Relaxed surfaces of HfTh3Li8Te12 (C2)

Miller indices refer to the conventional cell with roughly a = 8.6 Å, b = 26.5 Å, c = 7.5 Å, beta = 125.0°. A slab's termination, or an adsorbate's site, needn't be the most stable one. Unless it was free, the lattice is the bulk crystal's, which may come from another functional.

A (001) slab (2 Hf, 16 Li, 24 Te and 6 Th atoms), relaxed in r2SCAN with the first 24 atoms held:
48
Lattice="8.6427 0 0 -4.3213 13.161 0 0 0 25.0196" pbc="T T F"
Te -0.009 3.425 6.531
Te 4.414 7.679 6.528
Te 4.26 3.224 6.64
Te 4.17 12.087 6.629
Te -0.124 12.071 6.658
Th 1.961 1.058 6.812
Th 2.268 5.598 6.83
Li 6.381 0.898 6.874
Li 6.491 5.703 6.889
Te 0.017 7.719 6.886
Li 2.425 9.705 6.939
Li -2.466 10.051 6.944
Te 6.509 1.058 9.735
Te 6.55 5.652 9.738
Te 2.134 1.058 9.825
Li 4.321 3.019 9.78
Li 0 3.49 9.78
Te 2.093 5.652 9.821
Li 4.321 7.635 9.78
Hf 0 7.676 9.78
Te -2.126 9.703 9.786
Te 2.126 9.703 9.773
Th 0 11.941 9.78
Li 4.321 12.185 9.78
Te 0.092 7.72 12.71
Te 4.312 3.314 12.782
Te 4.258 7.735 12.793
Te 4.445 12.043 12.801
Th 6.524 1.117 12.874
Te 0.109 3.323 12.864
Th 6.547 5.537 12.857
Te 0.023 12.037 12.917
Li -2.086 9.71 12.972
Li 2.189 10 12.98
Li 2.281 1.032 13.272
Li 2.165 5.632 13.256
Hf 4.205 7.685 15.541
Li 0.258 2.844 15.681
Li 4.129 3.694 15.656
Li 0.076 7.605 15.709
Li 0.126 12.358 15.736
Th 4.567 11.995 15.822
Te 6.295 5.731 15.934
Te 6.649 1.025 15.992
Te 2.34 9.812 16.042
Te 2.256 5.777 16.109
Te -2.217 9.582 16.065
Te 2.33 1.035 16.169

A (001) slab (2 Hf, 16 Li, 24 Te and 6 Th atoms), relaxed in r2SCAN with the first 24 atoms held:
48
Lattice="8.6427 0 0 -4.3213 13.161 0 0 0 25.0196" pbc="T T F"
Te 2.237 5.749 6.412
Te -2.192 9.595 6.397
Te 2.362 9.815 6.402
Te 2.335 1.041 6.469
Te 6.645 1.005 6.557
Te 6.331 5.703 6.57
Li 0.103 7.627 6.742
Th 4.587 11.995 6.689
Li 0.255 2.852 6.824
Li 4.093 3.661 6.828
Hf 4.209 7.645 6.79
Li 0.111 12.319 6.767
Te 4.294 7.723 9.52
Te 0.078 3.328 9.636
Te 0.004 12.038 9.621
Li 2.194 1.013 9.672
Th 6.515 1.121 9.672
Te 4.309 3.328 9.708
Li 2.194 5.597 9.672
Th 6.515 5.57 9.672
Li -2.128 9.727 9.672
Li 2.194 9.968 9.672
Te 4.383 12.038 9.724
Te 0.093 7.723 9.825
Te 2.058 1.047 12.692
Te 2.135 5.652 12.651
Te -2.13 9.696 12.712
Te 2.136 9.727 12.692
Te 6.468 1.084 12.801
Li 4.268 3.014 12.814
Li -0.02 3.511 12.827
Te 6.574 5.647 12.788
Hf -0.013 7.698 12.763
Th -0.003 11.947 12.761
Li 4.207 12.171 13.11
Li 4.372 7.654 13.21
Th 2.26 5.583 15.642
Li 6.516 5.717 15.626
Li 2.409 9.69 15.559
Li -2.449 10.062 15.578
Li 6.352 0.889 15.653
Th 1.95 1.066 15.701
Te 0.038 7.736 15.65
Te 4.249 3.216 15.906
Te -0.148 12.067 15.879
Te -0.02 3.435 15.995
Te 4.154 12.086 16.001
Te 4.411 7.671 16.077

A (001) slab with CO added as an adsorbate (1 C, 2 Hf, 16 Li, 1 O, 24 Te and 6 Th atoms), relaxed in r2SCAN with the first 24 atoms held:
50
Lattice="8.6427 0 0 -4.3213 13.161 0 0 0 25.0196" pbc="T T F"
Te -0.009 3.425 6.531
Te 4.414 7.679 6.528
Te 4.26 3.224 6.64
Te 4.17 12.087 6.629
Te -0.124 12.071 6.658
Th 1.961 1.058 6.812
Th 2.268 5.598 6.83
Li 6.381 0.898 6.874
Li 6.491 5.703 6.889
Te 0.017 7.719 6.886
Li 2.425 9.705 6.939
Li -2.466 10.051 6.944
Te 6.509 1.058 9.735
Te 6.55 5.652 9.738
Te 2.134 1.058 9.825
Li 4.321 3.019 9.78
Li 0 3.49 9.78
Te 2.093 5.652 9.821
Li 4.321 7.635 9.78
Hf 0 7.676 9.78
Te -2.126 9.703 9.786
Te 2.126 9.703 9.773
Th 0 11.941 9.78
Li 4.321 12.185 9.78
Te 0.091 7.719 12.714
Te 4.29 3.321 12.779
Te 4.271 7.763 12.781
Te 4.431 12.05 12.794
Th 6.512 1.134 12.87
Te 0.075 3.347 12.869
Th 6.498 5.577 12.856
Li -2.095 9.708 12.936
Li 2.197 9.963 12.921
Te 0.023 12.036 12.917
Li 2.266 1.047 13.243
Li 2.194 5.668 13.19
Hf 4.15 7.664 15.618
Li 0.216 2.843 15.668
Li 4.092 3.653 15.652
Li 0.012 7.599 15.699
Li 0.092 12.379 15.727
Th 4.575 12.009 15.806
Te 6.636 1.012 15.992
Te 6.282 5.691 15.951
Te -2.194 9.609 16.014
Te 2.193 5.746 16.086
Te 2.344 9.821 16.115
Te 2.317 1.065 16.157
C 4.442 7.655 17.885
O 4.563 7.641 19.012

A (001) slab with CO added as an adsorbate (1 C, 2 Hf, 16 Li, 1 O, 24 Te and 6 Th atoms), relaxed in r2SCAN with the first 24 atoms held:
50
Lattice="8.6427 0 0 -4.3213 13.161 0 0 0 25.0196" pbc="T T F"
Te -0.009 3.425 6.531
Te 4.414 7.679 6.528
Te 4.26 3.224 6.64
Te 4.17 12.087 6.629
Te -0.124 12.071 6.658
Th 1.961 1.058 6.812
Th 2.268 5.598 6.83
Li 6.381 0.898 6.874
Li 6.491 5.703 6.889
Te 0.017 7.719 6.886
Li 2.425 9.705 6.939
Li -2.466 10.051 6.944
Te 6.509 1.058 9.735
Te 6.55 5.652 9.738
Te 2.134 1.058 9.825
Li 4.321 3.019 9.78
Li 0 3.49 9.78
Te 2.093 5.652 9.821
Li 4.321 7.635 9.78
Hf 0 7.676 9.78
Te -2.126 9.703 9.786
Te 2.126 9.703 9.773
Th 0 11.941 9.78
Li 4.321 12.185 9.78
Te 0.093 7.718 12.715
Te 4.438 12.028 12.734
Te 4.323 3.301 12.789
Te 4.263 7.727 12.809
Th 6.543 1.098 12.871
Te 0.119 3.316 12.868
Th 6.552 5.526 12.86
Li -2.089 9.72 12.881
Li 2.199 10.005 12.939
Te 0.022 12.028 12.921
Li 2.277 1.01 13.251
Li 2.17 5.613 13.257
Hf 4.201 7.66 15.558
Li 0.287 2.821 15.684
Li 4.162 3.667 15.662
Li 0.104 7.582 15.719
Li 0.169 12.349 15.737
Th 4.583 11.969 15.804
Te 6.307 5.72 15.937
Te 6.672 1.018 15.993
Te 2.267 5.74 16.114
Te -2.217 9.548 16.128
Te 2.347 9.792 16.069
Te 2.356 1 16.189
C -3.693 11.63 18.502
O -3.484 11.461 19.596

A (001) slab with CO added as an adsorbate (1 C, 2 Hf, 16 Li, 1 O, 24 Te and 6 Th atoms), relaxed in r2SCAN with the first 24 atoms held:
50
Lattice="8.6427 0 0 -4.3213 13.161 0 0 0 25.0196" pbc="T T F"
Te 2.237 5.749 6.412
Te -2.192 9.595 6.397
Te 2.362 9.815 6.402
Te 2.335 1.041 6.469
Te 6.645 1.005 6.557
Te 6.331 5.703 6.57
Li 0.103 7.627 6.742
Th 4.587 11.995 6.689
Li 0.255 2.852 6.824
Li 4.093 3.661 6.828
Hf 4.209 7.645 6.79
Li 0.111 12.319 6.767
Te 4.294 7.723 9.52
Te 0.078 3.328 9.636
Te 0.004 12.038 9.621
Li 2.194 1.013 9.672
Th 6.515 1.121 9.672
Te 4.309 3.328 9.708
Li 2.194 5.597 9.672
Th 6.515 5.57 9.672
Li -2.128 9.727 9.672
Li 2.194 9.968 9.672
Te 4.383 12.038 9.724
Te 0.093 7.723 9.825
Te 2.065 1.059 12.654
Te 2.124 5.657 12.657
Te -2.141 9.7 12.704
Te 2.119 9.74 12.699
Te 6.474 1.083 12.805
Li 4.265 3.009 12.81
Li -0.02 3.506 12.802
Te 6.572 5.65 12.788
Hf -0.018 7.708 12.765
Th -0.028 11.971 12.76
Li 4.229 12.18 13.063
Li 4.362 7.652 13.205
Li 6.49 5.696 15.63
Li 2.358 9.66 15.561
Li -2.451 10.034 15.556
Li 6.32 0.923 15.658
Th 1.924 1.08 15.719
Th 2.245 5.585 15.65
Te 0.018 7.736 15.652
Te 4.241 3.226 15.913
Te -0.156 12.06 15.885
Te -0.042 3.45 16.036
Te 4.13 12.082 15.996
Te 4.397 7.675 16.075
C 1.992 0.139 18.268
O -2.319 12.861 19.308
